Relaxed structures: Mn4GaGe3

Biaxial strain was applied to Mn4GaGe3 in the (10-10) plane. Positive strain is tensile. Indices refer to the conventional cell of the ordered crystal (R3). The atoms and the rest of the lattice relaxed, so that the only stress is the imposed one.

Mn4GaGe3 (R3), +1.2% biaxial strain in the (10-10) plane, spin-polarized, relaxed in PBEsol (GPAW):
8
Lattice="-0.0007 -2.7845 3.7636 -3.3219 -2.765 -1.867 3.3226 -2.765 -1.8682" pbc="T T T"
Mn 0.735 -3.936 -1.389
Ge -1.053 -1.975 -1.296
Ge 1.685 -1.981 -0.257
Ga -0.007 -5.827 0.022
Mn -1.625 -3.92 0.087
Mn 0.86 -3.902 1.345
Ge -0.625 -1.974 1.562
Mn -3.292 -5.518 1.903

Mn4GaGe3 (R3), +2.4% biaxial strain in the (10-10) plane, spin-polarized, relaxed in PBEsol (GPAW):
8
Lattice="-0.0011 -2.8273 3.738 -3.3611 -2.7929 -1.8426 3.3622 -2.7929 -1.8446" pbc="T T T"
Mn 0.735 -3.997 -1.357
Ge -1.057 -1.999 -1.278
Ge 1.704 -2.01 -0.263
Ga -0.013 -5.899 0.039
Mn -1.645 -3.964 0.097
Mn 0.852 -3.931 1.336
Ge -0.634 -1.995 1.557
Mn -3.303 -5.587 1.909

Mn4GaGe3 (R3), +3.6% biaxial strain in the (10-10) plane, spin-polarized, relaxed in PBEsol (GPAW):
8
Lattice="-0.001 -2.865 3.7127 -3.4005 -2.8234 -1.8243 3.4015 -2.8234 -1.8261" pbc="T T T"
Mn 0.738 -4.052 -1.334
Ge -1.063 -2.027 -1.265
Ge 1.724 -2.039 -0.269
Ga -0.019 -5.969 0.047
Mn -1.666 -4.008 0.103
Mn 0.846 -3.966 1.325
Ge -0.642 -2.016 1.55
Mn -3.319 -5.653 1.909

Mn4GaGe3 (R3), +3.6% biaxial strain in the (10-10) plane, other dimensions held, spin-polarized, relaxed in PBEsol (GPAW):
8
Lattice="0 -2.8373 3.7907 -3.401 -2.8373 -1.8954 3.401 -2.8373 -1.8954" pbc="T T T"
Mn 0.757 -4.029 -1.407
Ge -1.082 -2.032 -1.318
Ge 1.728 -2.032 -0.272
Ga -0.01 -5.962 -0.002
Mn -1.666 -4.013 0.07
Mn 0.866 -3.99 1.34
Ge -0.638 -2.016 1.576
Mn -3.356 -5.64 1.909
